Relaxed structures from a DFT study of F on O's site in amorphous Ga2O3

They can include metastable forms and reference structures, such as a clean host or a free molecule. Learned potentials proposed many of the starting structures, and made any amorphous part.

A periodic cell (1 F, 72 Ga and 107 O atoms, charge +1), relaxed in r2SCAN:
180
Lattice="12.9577 0 0 0 12.9577 0 0 0 12.9577" pbc="T T T"
O 3.49 0.454 0.054
Ga 9.08 2.065 0.069
O 11.702 12.333 0.204
O 1.541 5.327 0.287
O 8.043 7.136 0.31
O 10.376 9.028 0.339
Ga 8.086 11.905 0.365
O 10.551 3.093 0.614
Ga 3.902 2.108 0.7
O 2.289 2.948 0.734
O 0.101 7.756 0.678
O 2.9 8.145 0.662
O 5.013 10.929 0.655
Ga 0.526 11.99 0.654
O 9.186 0.493 0.888
O 8.017 3.37 0.871
Ga 6.239 3.807 0.861
Ga 9.512 4.678 0.938
O 5.78 8.279 0.928
O 11.419 5.486 1.017
Ga 1.392 8.733 1.521
O 1.009 10.454 1.592
O 6.209 5.466 1.673
O 9.133 11.129 1.804
Ga 1.608 4.355 1.913
Ga 4.293 8.32 1.917
O 6.871 12.482 1.895
Ga 10.632 12.545 1.895
O 5.272 2.444 2.006
Ga 12.334 6.69 2.042
Ga 8.089 6.984 2.146
Ga 11.471 3.018 2.159
Ga 10.327 9.608 2.174
O 0.861 12.799 2.269
O 11.567 1.187 2.496
O 0.308 3.142 2.528
O 9.155 5.479 2.522
Ga 5.477 11.199 2.451
O 11.565 10.987 2.581
Ga 5.994 1.016 2.84
O 8.989 8.477 2.814
O 0.827 5.924 2.868
O 11.678 8.151 2.951
O 4.591 12.76 3.025
O 4.117 6.915 3.071
O 4.402 9.78 3.054
Ga 0.54 1.385 3.177
O 2.961 4.505 3.166
O 1.916 8.413 3.314
Ga 0.374 11.186 3.276
Ga 8.184 12.187 3.291
Ga 5.664 5.951 3.369
O 10.558 3.288 3.733
O 7.144 6.977 3.738
O 9.838 12.79 3.707
Ga 2.374 6.516 3.752
O 2.31 1.529 3.927
O 7.372 0.926 4.018
O 6.972 10.972 3.999
O 2.148 11.384 4.095
Ga 2.915 9.713 4.179
Ga 3.196 12.88 4.205
Ga 3.191 3.122 4.308
Ga 9.485 4.712 4.313
Ga 10.841 1.26 4.353
Ga 8.784 7.924 4.608
F 4.749 2.073 4.739
O 7.913 3.802 4.652
Ga 11.818 8.672 4.687
O 12.643 0.759 4.761
O 5.229 4.913 4.816
O 12.953 10.134 4.813
O 9.826 6.405 5.049
O 10.117 9.312 5.075
Ga 8.166 2.036 5.252
O 2.605 6.67 5.553
Ga 7.3 10.621 5.761
O 4.167 12.661 5.795
O 9.844 1.652 5.872
O 2.839 3.852 5.907
Ga 6.511 4.125 5.906
O 7.705 8.663 5.879
O 3.523 9.594 5.886
Ga 3.942 5.497 6.13
O 11.924 7.758 6.261
O 6.752 2.327 6.436
O 12.701 2.927 6.356
Ga 5.499 0.943 6.473
Ga 0.354 1.109 6.492
O 10.185 4.36 6.526
Ga 11.003 6.084 6.619
Ga 0.444 10.533 6.586
Ga 4.422 11.025 6.652
O 8.802 11.144 6.731
O 6.705 12.538 6.691
O 4.8 7.143 6.791
Ga 10.158 9.884 6.82
O 1.151 12.188 6.829
Ga 6.273 8.193 6.909
O 5.926 10.051 6.867
O 12.789 5.645 7.141
Ga 3.138 8.139 7.109
O 1.328 8.996 7.092
Ga 10.962 2.661 7.239
O 7.301 5.132 7.212
O 2.025 1.551 7.307
O 11.669 10.861 7.328
O 4.814 4.296 7.361
Ga 3.295 2.99 7.526
Ga 0.432 7.377 7.472
O 11.855 0.892 7.652
Ga 0.457 4.024 7.673
O 4.522 1.552 7.961
Ga 7.96 12.292 8.004
Ga 8.99 4.742 8.068
Ga 2.408 12.856 8.05
O 2.192 6.895 8.207
O 9.818 8.932 8.338
O 3.757 11.582 8.266
O 10.186 6.214 8.369
Ga 11.283 12.333 8.418
O 9.481 2.897 8.469
O 2.132 4.14 8.475
Ga 6.098 4.736 8.709
O 6.906 8.001 8.659
O 4.154 8.78 8.822
O 9.535 12.951 8.838
O 12.179 3.331 8.887
O 12.549 7.93 9.076
Ga 8.243 9.143 9.286
O 7.598 10.889 9.339
O 7.097 0.607 9.434
Ga 2.733 5.673 9.508
Ga 10.703 7.598 9.523
Ga 5.432 1.52 9.632
O 7.832 4.932 9.559
O 4.797 5.909 9.628
Ga 5.372 7.691 9.697
Ga 3.68 10.345 9.66
O 1.658 12.733 9.703
Ga 9.377 1.661 9.781
O 1.867 9.986 9.821
O 5.566 3.349 9.915
O 11.904 11.79 10.112
Ga 0.965 8.393 10.235
Ga 12.498 2.55 10.481
Ga 0.698 11.253 10.549
O 4.252 0.532 10.648
O 9.191 8.354 10.674
Ga 7.576 12.182 10.656
O 11.026 1.41 10.815
O 2.049 7.027 10.856
O 2.933 4.449 10.952
O 4.711 10.689 11.135
O 1.236 2.077 11.204
Ga 8.144 4.33 11.215
Ga 2.398 0.605 11.256
O 8.533 2.451 11.273
Ga 4.802 4.484 11.334
O 11.487 7.028 11.293
O 5.999 8.072 11.363
O 0.025 9.53 11.438
Ga 10.95 12.597 11.51
O 12.695 4.076 11.587
O 9.182 12.124 11.588
O 6.634 4.994 12.035
O 9.633 5.044 12.049
Ga 1.605 3.76 12.078
Ga 11.501 5.357 12.081
O 1.397 12.101 12.055
Ga 4.809 12.303 12.222
O 6.66 12.649 12.159
Ga 11.876 8.478 12.404
Ga 8.741 8.654 12.436
O 4.412 6.012 12.497
Ga 5.76 9.621 12.467
O 7.596 10.115 12.547
O 5.008 3.115 12.594
Ga 2.693 6.594 12.553
Ga 6.146 6.708 12.828

A periodic cell (1 F, 72 Ga and 107 O atoms, charge +1), relaxed in HSE06:
180
Lattice="12.9577 0 0 0 12.9577 0 0 0 12.9577" pbc="T T T"
O 3.501 0.458 0.04
Ga 9.084 2.068 0.077
O 11.696 12.332 0.212
O 1.562 5.329 0.292
O 8.038 7.151 0.313
O 10.375 9.022 0.338
Ga 8.086 11.905 0.36
O 10.547 3.095 0.635
O 5.014 10.927 0.647
Ga 3.909 2.111 0.684
O 2.303 2.955 0.73
O 0.097 7.763 0.687
O 2.899 8.141 0.658
Ga 0.515 11.986 0.666
O 8.017 3.379 0.85
O 9.184 0.495 0.89
Ga 6.239 3.811 0.852
Ga 9.514 4.678 0.938
O 5.769 8.278 0.913
O 11.419 5.497 1.018
Ga 1.398 8.733 1.516
O 1.004 10.45 1.594
O 6.195 5.46 1.666
O 9.137 11.133 1.797
Ga 1.612 4.35 1.912
Ga 4.291 8.313 1.909
O 6.869 12.469 1.887
Ga 10.627 12.541 1.899
O 5.289 2.423 1.971
Ga 12.34 6.69 2.045
Ga 8.102 7.005 2.144
Ga 11.474 3.016 2.173
Ga 10.329 9.607 2.167
O 0.837 12.788 2.283
Ga 5.474 11.196 2.44
O 11.557 1.187 2.511
O 0.313 3.128 2.514
O 9.147 5.488 2.509
O 11.562 10.979 2.58
Ga 5.995 1.006 2.824
O 9.002 8.484 2.829
O 0.832 5.92 2.865
O 11.678 8.142 2.959
O 4.407 9.774 3.044
O 4.596 12.753 3.024
O 4.117 6.907 3.059
Ga 0.537 1.379 3.185
O 2.952 4.495 3.173
O 1.929 8.411 3.303
Ga 0.372 11.171 3.277
Ga 8.184 12.189 3.278
Ga 5.669 5.956 3.36
O 10.564 3.312 3.732
Ga 2.379 6.509 3.747
O 7.143 6.989 3.718
O 9.839 12.778 3.708
O 2.305 1.516 3.929
O 7.39 0.941 3.979
O 6.975 10.99 4.001
O 2.155 11.377 4.088
Ga 2.924 9.71 4.168
Ga 3.201 12.874 4.201
Ga 3.176 3.111 4.308
Ga 9.479 4.726 4.292
Ga 10.84 1.244 4.356
Ga 8.779 7.926 4.62
F 4.74 2.078 4.703
O 7.92 3.813 4.654
Ga 11.817 8.664 4.691
O 12.641 0.782 4.772
O 5.249 4.936 4.819
O 12.947 10.132 4.817
O 9.808 6.4 5.058
O 10.124 9.29 5.106
Ga 8.162 2.044 5.227
O 2.617 6.66 5.544
Ga 7.291 10.646 5.764
O 4.175 12.659 5.789
O 9.836 1.667 5.853
O 2.858 3.843 5.905
Ga 6.516 4.129 5.903
O 7.679 8.682 5.862
O 3.507 9.592 5.881
Ga 3.955 5.498 6.125
O 11.954 7.713 6.232
O 6.74 2.324 6.395
O 12.702 2.93 6.385
Ga 5.503 0.935 6.479
Ga 0.347 1.115 6.505
O 10.191 4.362 6.544
Ga 11.007 6.074 6.626
Ga 0.433 10.527 6.591
Ga 4.393 11.023 6.65
O 8.794 11.146 6.743
O 6.727 12.552 6.684
O 4.799 7.159 6.785
Ga 10.147 9.895 6.831
O 1.133 12.183 6.837
Ga 6.258 8.223 6.907
O 5.909 10.076 6.854
Ga 3.133 8.132 7.102
O 1.32 8.995 7.101
Ga 10.959 2.663 7.228
O 7.306 5.103 7.226
O 12.78 5.637 7.19
O 2.022 1.54 7.319
O 11.661 10.861 7.339
O 4.816 4.304 7.359
Ga 3.295 2.99 7.522
Ga 0.431 7.37 7.48
O 11.837 0.886 7.642
Ga 0.452 4.02 7.707
O 4.531 1.566 7.951
Ga 7.957 12.299 8.016
Ga 8.997 4.737 8.075
Ga 2.376 12.845 8.065
O 2.195 6.892 8.201
O 9.816 8.93 8.339
O 3.729 11.576 8.262
O 10.179 6.22 8.369
Ga 11.279 12.334 8.428
O 9.502 2.896 8.475
O 2.141 4.139 8.473
Ga 6.1 4.726 8.71
O 6.899 8.026 8.652
O 4.152 8.78 8.824
O 9.533 0.002 8.856
O 12.196 3.308 8.915
O 12.548 7.93 9.081
Ga 8.246 9.146 9.286
O 7.617 10.893 9.347
O 7.067 0.586 9.428
Ga 2.74 5.676 9.502
Ga 10.703 7.596 9.521
Ga 5.42 1.516 9.629
O 7.837 4.91 9.563
O 4.803 5.912 9.619
Ga 5.375 7.693 9.693
Ga 3.674 10.34 9.66
O 1.647 12.728 9.72
Ga 9.428 1.675 9.793
O 1.866 9.987 9.847
O 5.557 3.346 9.912
O 11.903 11.792 10.119
Ga 0.96 8.395 10.239
Ga 12.515 2.549 10.509
O 4.241 0.532 10.643
Ga 0.694 11.251 10.566
O 9.194 8.36 10.672
Ga 7.58 12.193 10.654
O 11.048 1.404 10.834
O 2.046 7.031 10.851
O 2.933 4.465 10.951
O 4.704 10.687 11.132
O 1.251 2.083 11.215
Ga 8.149 4.326 11.221
Ga 2.396 0.603 11.265
O 8.559 2.449 11.274
Ga 4.803 4.492 11.327
O 11.485 7.024 11.294
O 6.002 8.076 11.356
O 0.013 9.525 11.438
Ga 10.949 12.59 11.519
O 12.7 4.075 11.609
O 9.18 12.134 11.593
O 6.637 4.999 12.028
Ga 1.616 3.768 12.082
O 9.638 5.037 12.054
Ga 11.502 5.357 12.089
O 1.38 12.111 12.068
Ga 4.81 12.297 12.213
O 6.657 12.639 12.154
Ga 11.874 8.469 12.407
Ga 8.742 8.658 12.43
O 4.418 6.023 12.475
Ga 2.699 6.595 12.541
Ga 5.764 9.622 12.46
O 7.598 10.114 12.548
O 5.005 3.132 12.588
Ga 6.148 6.711 12.82

A periodic cell (1 F, 72 Ga and 107 O atoms, charge -1), relaxed in r2SCAN:
180
Lattice="12.9577 0 0 0 12.9577 0 0 0 12.9577" pbc="T T T"
O 3.45 0.525 0.044
Ga 9.131 2.094 0.023
O 5.029 3.103 0.003
O 11.707 12.353 0.195
O 1.463 5.391 0.271
O 8.058 7.076 0.303
O 10.391 8.977 0.31
O 8.055 3.585 0.448
Ga 8.088 11.901 0.391
O 10.58 3.142 0.632
O 0.125 7.842 0.648
O 4.972 10.949 0.636
O 2.07 2.993 0.707
O 2.928 8.181 0.674
Ga 0.529 12.04 0.658
Ga 9.58 4.785 0.829
O 9.175 0.553 0.893
Ga 3.679 2.158 0.877
O 11.371 5.649 0.874
O 5.809 8.251 0.934
Ga 6.386 3.455 1.334
Ga 1.423 8.782 1.525
O 1.034 10.504 1.59
O 6.275 5.312 1.726
O 9.24 11.109 1.687
Ga 1.474 4.42 1.919
Ga 4.331 8.319 1.94
O 6.93 12.397 1.877
Ga 10.586 12.519 1.891
Ga 12.29 6.779 1.97
Ga 8.108 6.94 2.144
Ga 10.346 9.62 2.142
Ga 11.421 2.951 2.204
O 0.894 12.862 2.259
Ga 5.467 11.289 2.422
O 11.54 1.136 2.521
O 9.185 5.426 2.494
O 4.225 2.453 2.615
O 0.242 3.153 2.62
O 11.594 11.024 2.608
Ga 5.956 1.417 2.744
O 9.005 8.459 2.786
O 0.704 5.999 2.865
O 11.669 8.231 2.915
O 4.429 9.82 3.03
O 4.689 12.864 3.022
O 4.154 6.932 3.112
O 2.771 4.65 3.213
Ga 0.538 1.391 3.258
O 1.941 8.421 3.31
Ga 0.404 11.239 3.278
Ga 5.688 5.923 3.36
Ga 8.031 12.326 3.392
Ga 2.349 6.493 3.749
O 7.169 6.963 3.734
O 9.743 12.779 3.696
O 10.493 3.223 3.757
O 6.997 10.955 4.049
O 7.222 0.962 4.117
Ga 3.27 3.09 4.121
O 2.192 11.411 4.061
O 2.201 1.49 4.177
Ga 2.946 9.737 4.159
Ga 3.265 12.922 4.187
Ga 9.472 4.689 4.323
Ga 10.801 1.189 4.366
Ga 8.792 7.926 4.585
O 7.896 3.801 4.693
Ga 11.836 8.703 4.665
O 12.588 0.673 4.779
O 5.265 4.886 4.808
O 0.029 10.15 4.805
F 4.773 2.031 5.048
O 9.837 6.399 5.018
O 10.131 9.311 5.076
Ga 8.158 2.035 5.296
O 2.595 6.662 5.567
O 2.925 3.811 5.797
Ga 7.322 10.603 5.794
O 4.192 12.604 5.792
O 9.843 1.614 5.893
O 7.741 8.632 5.9
O 3.547 9.569 5.864
Ga 6.503 4.109 5.992
Ga 3.951 5.455 6.083
O 11.951 7.736 6.209
O 12.742 2.907 6.304
Ga 5.542 0.931 6.45
Ga 0.397 1.084 6.462
O 10.198 4.35 6.487
O 6.841 2.326 6.576
Ga 11.014 6.069 6.586
Ga 0.478 10.532 6.579
Ga 4.451 10.991 6.642
O 4.814 7.115 6.747
O 6.725 12.505 6.697
Ga 10.177 9.875 6.821
O 8.824 11.127 6.769
O 1.187 12.182 6.832
Ga 6.298 8.144 6.911
O 5.947 10.007 6.886
O 12.808 5.625 7.103
Ga 3.155 8.103 7.073
O 1.347 8.985 7.058
Ga 11.008 2.656 7.195
O 7.308 5.18 7.246
O 2.023 1.559 7.338
O 11.694 10.853 7.318
Ga 3.339 2.961 7.431
O 4.871 4.257 7.355
Ga 0.46 7.356 7.425
O 11.897 0.887 7.642
Ga 0.524 4.011 7.614
O 4.528 1.509 7.951
Ga 7.962 12.289 8.027
Ga 2.459 12.863 8.046
Ga 8.988 4.712 8.068
O 2.191 6.914 8.236
O 10.193 6.198 8.342
O 9.834 8.927 8.343
O 3.788 11.569 8.256
O 9.566 2.885 8.433
O 2.208 4.156 8.405
Ga 11.305 12.333 8.401
O 6.922 7.983 8.673
O 12.242 3.332 8.828
Ga 6.085 4.693 8.804
O 4.173 8.779 8.791
O 9.557 12.948 8.83
O 12.568 7.935 9.012
Ga 8.25 9.134 9.295
O 7.07 0.558 9.42
O 7.624 10.878 9.36
Ga 2.817 5.654 9.501
O 4.774 5.935 9.546
Ga 10.724 7.595 9.481
Ga 5.418 1.49 9.622
O 7.842 4.713 9.562
Ga 3.708 10.337 9.647
Ga 9.449 1.666 9.748
Ga 5.368 7.683 9.691
O 1.682 12.725 9.692
O 1.892 9.982 9.788
O 5.488 3.297 10.021
O 11.917 11.785 10.095
Ga 1.002 8.372 10.167
Ga 12.541 2.54 10.416
Ga 0.721 11.247 10.53
O 4.247 0.503 10.65
O 9.187 8.331 10.674
Ga 7.579 12.182 10.674
O 11.086 1.404 10.786
O 2.08 7.026 10.853
O 2.977 4.43 10.984
O 1.258 2.1 11.149
O 4.713 10.701 11.128
O 8.573 2.368 11.217
O 11.538 7.072 11.208
Ga 2.399 0.621 11.255
Ga 8.079 4.261 11.315
O 5.919 8.07 11.378
O 0.044 9.531 11.365
O 12.697 4.099 11.501
Ga 10.964 12.592 11.497
Ga 4.811 4.362 11.578
O 9.194 12.129 11.593
O 6.54 5.147 11.792
O 9.681 5.046 11.903
Ga 1.566 3.813 12.047
Ga 11.514 5.395 11.957
O 1.384 12.114 12.044
Ga 4.794 12.34 12.233
O 6.655 12.642 12.166
Ga 11.896 8.506 12.351
Ga 8.732 8.626 12.439
Ga 5.743 9.625 12.469
O 7.587 10.09 12.535
O 4.36 5.97 12.635
Ga 2.677 6.623 12.575
Ga 6.119 6.66 12.822

A periodic cell (1 F, 72 Ga and 107 O atoms, charge -1), relaxed in HSE06:
180
Lattice="12.9577 0 0 0 12.9577 0 0 0 12.9577" pbc="T T T"
O 3.458 0.534 0.028
Ga 9.127 2.091 0.036
O 5.021 3.112 0
O 11.706 12.356 0.201
O 1.481 5.394 0.27
O 8.045 7.102 0.303
O 10.393 8.957 0.308
Ga 8.094 11.891 0.387
O 8.055 3.576 0.459
O 4.962 10.953 0.616
O 2.074 3.002 0.698
O 10.573 3.136 0.653
O 0.121 7.846 0.655
O 2.925 8.175 0.667
Ga 0.519 12.036 0.668
Ga 9.581 4.772 0.838
O 9.173 0.546 0.893
Ga 3.676 2.163 0.866
O 11.376 5.645 0.883
O 5.793 8.256 0.91
Ga 6.379 3.464 1.326
Ga 1.428 8.78 1.517
O 1.03 10.498 1.588
O 9.267 11.095 1.65
O 6.264 5.307 1.727
Ga 1.476 4.416 1.915
Ga 4.328 8.315 1.928
O 6.942 12.355 1.868
Ga 10.579 12.507 1.891
Ga 12.297 6.776 1.974
Ga 8.115 6.968 2.137
Ga 10.354 9.615 2.134
Ga 11.422 2.945 2.22
O 0.87 12.85 2.272
Ga 5.459 11.295 2.395
O 11.524 1.131 2.541
O 9.175 5.446 2.48
O 4.196 2.441 2.611
O 0.248 3.134 2.606
O 11.596 11.014 2.613
Ga 5.928 1.446 2.759
O 9.021 8.465 2.801
O 0.713 5.995 2.858
O 11.671 8.219 2.922
O 4.436 9.819 3.011
O 4.696 12.864 3.017
O 4.154 6.926 3.094
O 2.761 4.64 3.216
Ga 0.535 1.382 3.267
O 1.956 8.419 3.296
Ga 0.406 11.221 3.277
Ga 5.694 5.93 3.353
Ga 8.011 12.342 3.394
Ga 2.357 6.486 3.742
O 7.167 6.982 3.714
O 9.732 12.759 3.693
O 10.497 3.253 3.755
O 7.232 0.987 4.09
Ga 3.252 3.079 4.116
Ga 2.96 9.734 4.144
O 6.998 10.974 4.064
O 2.201 11.403 4.05
O 2.201 1.475 4.174
Ga 3.273 12.915 4.183
Ga 9.464 4.708 4.293
Ga 10.797 1.157 4.369
Ga 8.788 7.927 4.596
O 7.905 3.816 4.696
Ga 11.837 8.693 4.668
O 12.587 0.69 4.791
O 5.287 4.91 4.816
O 0.027 10.143 4.81
F 4.786 2.014 5.023
O 9.822 6.393 5.029
O 10.141 9.288 5.108
Ga 8.159 2.052 5.281
O 2.612 6.652 5.556
O 2.952 3.8 5.792
Ga 7.316 10.627 5.801
O 4.202 12.598 5.784
O 9.841 1.625 5.873
O 7.721 8.65 5.887
O 3.534 9.567 5.856
Ga 6.511 4.118 5.994
Ga 3.965 5.454 6.08
O 11.984 7.688 6.179
O 12.745 2.908 6.333
Ga 5.546 0.934 6.447
Ga 0.39 1.089 6.476
O 6.839 2.333 6.55
O 10.205 4.349 6.514
Ga 11.018 6.056 6.594
Ga 0.466 10.523 6.583
Ga 4.425 10.99 6.638
O 4.816 7.131 6.742
O 6.746 12.527 6.694
Ga 10.167 9.886 6.833
O 8.818 11.13 6.781
O 1.167 12.174 6.841
Ga 6.285 8.176 6.909
O 5.934 10.033 6.878
Ga 3.152 8.095 7.062
O 1.341 8.982 7.068
Ga 11.005 2.657 7.193
O 12.801 5.617 7.15
O 2.028 1.543 7.339
O 7.314 5.157 7.266
O 11.687 10.853 7.329
Ga 3.341 2.959 7.427
O 4.871 4.268 7.356
Ga 0.461 7.348 7.434
O 11.883 0.88 7.636
Ga 0.517 4.006 7.648
O 4.543 1.528 7.94
Ga 7.961 12.298 8.036
Ga 8.997 4.707 8.079
Ga 2.428 12.849 8.056
O 2.199 6.902 8.222
O 3.759 11.563 8.249
O 10.189 6.204 8.344
O 9.834 8.926 8.345
O 9.577 2.88 8.442
O 2.214 4.149 8.402
Ga 11.302 12.334 8.413
O 6.916 8.011 8.665
Ga 6.091 4.69 8.805
O 4.168 8.78 8.788
O 9.556 12.955 8.843
O 12.252 3.31 8.854
O 12.569 7.933 9.017
Ga 8.254 9.14 9.294
O 7.058 0.552 9.423
O 7.638 10.885 9.364
Ga 2.828 5.654 9.492
O 4.783 5.94 9.539
Ga 10.723 7.592 9.48
Ga 5.414 1.492 9.617
O 7.85 4.707 9.571
Ga 3.702 10.335 9.643
Ga 5.369 7.689 9.679
O 1.673 12.721 9.707
Ga 9.474 1.672 9.762
O 1.891 9.983 9.816
O 5.489 3.299 10.02
O 11.918 11.789 10.104
Ga 0.997 8.376 10.173
Ga 12.546 2.538 10.443
Ga 0.718 11.246 10.549
O 4.24 0.508 10.642
O 9.191 8.339 10.67
Ga 7.583 12.19 10.674
O 11.097 1.398 10.801
O 2.078 7.03 10.844
O 2.978 4.443 10.98
O 4.711 10.703 11.116
O 1.266 2.106 11.154
O 8.593 2.373 11.226
O 11.536 7.061 11.208
Ga 2.397 0.622 11.261
Ga 8.086 4.26 11.32
O 5.92 8.076 11.363
O 0.031 9.525 11.365
O 12.696 4.098 11.521
Ga 10.962 12.588 11.506
Ga 4.815 4.366 11.574
O 9.194 12.136 11.592
O 6.548 5.141 11.801
O 9.681 5.042 11.924
Ga 1.571 3.822 12.045
Ga 11.511 5.392 11.971
O 1.371 12.124 12.056
Ga 4.796 12.341 12.217
O 6.654 12.634 12.16
Ga 11.894 8.491 12.35
Ga 8.734 8.634 12.431
Ga 5.744 9.631 12.456
O 7.586 10.089 12.524
O 4.368 5.981 12.608
Ga 2.684 6.623 12.56
Ga 6.122 6.673 12.8

A periodic cell (72 Ga and 108 O atoms), relaxed in r2SCAN:
180
Lattice="12.9577 0 0 0 12.9577 0 0 0 12.9577" pbc="T T T"
O 3.503 0.444 0.025
Ga 9.074 2.046 0.084
O 11.723 12.318 0.203
O 1.567 5.3 0.314
O 8.058 7.12 0.305
O 10.4 8.976 0.333
Ga 8.081 11.863 0.377
O 10.556 3.078 0.618
O 4.953 10.912 0.603
Ga 3.935 2.078 0.705
O 2.32 2.925 0.746
O 0.134 7.736 0.674
O 2.923 8.13 0.662
Ga 0.546 11.982 0.654
O 8.028 3.381 0.848
O 9.196 0.471 0.878
Ga 6.242 3.783 0.887
Ga 9.531 4.671 0.932
O 5.798 8.271 0.921
O 11.428 5.491 1.005
Ga 1.419 8.721 1.525
O 1.032 10.442 1.583
O 6.226 5.457 1.674
O 9.216 11.092 1.749
O 6.911 12.336 1.839
Ga 1.647 4.315 1.948
Ga 4.318 8.329 1.919
Ga 10.626 12.504 1.891
O 5.255 2.481 2.015
Ga 12.366 6.669 2.039
Ga 8.112 6.981 2.142
Ga 11.473 2.981 2.164
Ga 10.354 9.594 2.161
O 0.882 12.791 2.266
Ga 5.465 11.264 2.377
O 11.569 1.153 2.503
O 0.311 3.117 2.514
O 9.164 5.467 2.516
O 11.599 10.97 2.595
O 9.024 8.46 2.816
O 0.851 5.901 2.877
O 11.709 8.133 2.947
O 4.423 9.811 3.025
O 4.583 12.792 3.02
O 4.142 6.915 3.071
Ga 0.559 1.372 3.191
O 2.977 4.472 3.221
Ga 5.743 1.278 3.289
O 1.948 8.398 3.314
Ga 0.396 11.171 3.275
Ga 8.123 12.238 3.267
Ga 5.687 5.947 3.373
O 10.562 3.274 3.731
O 7.163 6.982 3.731
O 9.811 12.761 3.694
Ga 2.405 6.485 3.756
O 7.398 0.971 3.982
O 2.302 1.521 3.958
O 6.989 10.992 4.035
O 2.153 11.358 4.089
Ga 2.953 9.704 4.171
Ga 3.185 12.867 4.226
Ga 10.842 1.205 4.344
Ga 9.487 4.698 4.303
Ga 3.324 3.066 4.356
Ga 8.798 7.919 4.61
O 7.919 3.787 4.654
Ga 11.834 8.659 4.684
O 12.646 0.727 4.764
O 4.847 2.023 4.786
O 5.264 4.927 4.829
O 0.008 10.118 4.819
O 9.834 6.389 5.047
O 10.137 9.297 5.085
Ga 8.194 2.026 5.282
O 2.63 6.667 5.559
Ga 7.31 10.637 5.77
O 4.118 12.613 5.816
O 9.876 1.627 5.873
O 2.848 3.855 5.919
Ga 6.521 4.09 5.927
O 7.729 8.659 5.889
O 3.561 9.565 5.877
Ga 3.962 5.482 6.132
O 11.957 7.719 6.239
Ga 5.468 1.013 6.382
O 12.716 2.91 6.355
Ga 0.365 1.088 6.491
O 6.854 2.329 6.535
O 10.201 4.342 6.523
Ga 11.022 6.063 6.61
Ga 0.456 10.519 6.586
Ga 4.451 11.009 6.653
O 8.806 11.168 6.743
O 6.665 12.565 6.67
O 4.825 7.126 6.799
Ga 10.152 9.898 6.817
O 1.158 12.175 6.831
Ga 6.295 8.183 6.91
O 5.954 10.042 6.892
Ga 3.156 8.118 7.096
O 1.346 8.983 7.089
Ga 10.982 2.646 7.235
O 7.32 5.138 7.212
O 12.805 5.622 7.153
O 2.024 1.542 7.316
O 11.676 10.855 7.327
O 4.846 4.278 7.357
Ga 3.305 2.979 7.522
Ga 0.452 7.357 7.464
O 11.87 0.879 7.66
Ga 0.483 4.001 7.671
O 4.524 1.546 7.939
Ga 7.927 12.328 7.99
Ga 2.436 12.844 8.036
Ga 9.003 4.729 8.062
O 2.206 6.88 8.213
O 9.828 8.927 8.328
O 3.763 11.554 8.264
O 10.199 6.205 8.359
Ga 11.282 12.324 8.421
O 9.517 2.893 8.477
O 2.152 4.124 8.488
Ga 6.12 4.72 8.71
O 6.923 7.988 8.664
O 4.16 8.752 8.815
O 9.536 12.95 8.832
O 12.21 3.316 8.893
O 12.562 7.922 9.063
Ga 8.255 9.144 9.28
O 7.61 10.885 9.322
O 7.105 0.592 9.423
Ga 2.749 5.656 9.517
Ga 10.716 7.59 9.511
Ga 5.442 1.503 9.597
O 7.852 4.906 9.56
O 4.807 5.889 9.626
Ga 3.689 10.319 9.646
Ga 5.384 7.672 9.69
O 1.671 12.72 9.691
Ga 9.407 1.653 9.785
O 1.876 9.967 9.818
O 5.579 3.33 9.91
O 11.913 11.774 10.11
Ga 0.978 8.373 10.229
Ga 12.523 2.534 10.485
Ga 0.711 11.243 10.538
O 4.261 0.52 10.619
Ga 7.6 12.166 10.647
O 9.208 8.342 10.664
O 11.052 1.393 10.815
O 2.055 7.005 10.865
O 2.949 4.432 10.964
O 4.744 10.672 11.091
Ga 2.415 0.59 11.245
O 1.255 2.062 11.213
Ga 8.153 4.308 11.222
O 8.552 2.432 11.274
Ga 4.821 4.46 11.339
O 11.513 7.007 11.276
O 5.994 8.049 11.361
O 0.035 9.511 11.43
Ga 10.962 12.58 11.516
O 12.717 4.059 11.596
O 9.2 12.096 11.58
O 6.642 4.992 12.02
O 9.651 5.03 12.038
O 1.407 12.086 12.047
Ga 1.627 3.74 12.1
Ga 11.517 5.34 12.074
O 6.668 12.629 12.131
Ga 4.824 12.291 12.185
Ga 11.902 8.448 12.4
Ga 8.758 8.637 12.428
Ga 5.761 9.61 12.45
O 4.422 5.988 12.506
O 7.601 10.086 12.522
O 5.039 3.087 12.591
Ga 2.705 6.573 12.565
Ga 6.155 6.693 12.829
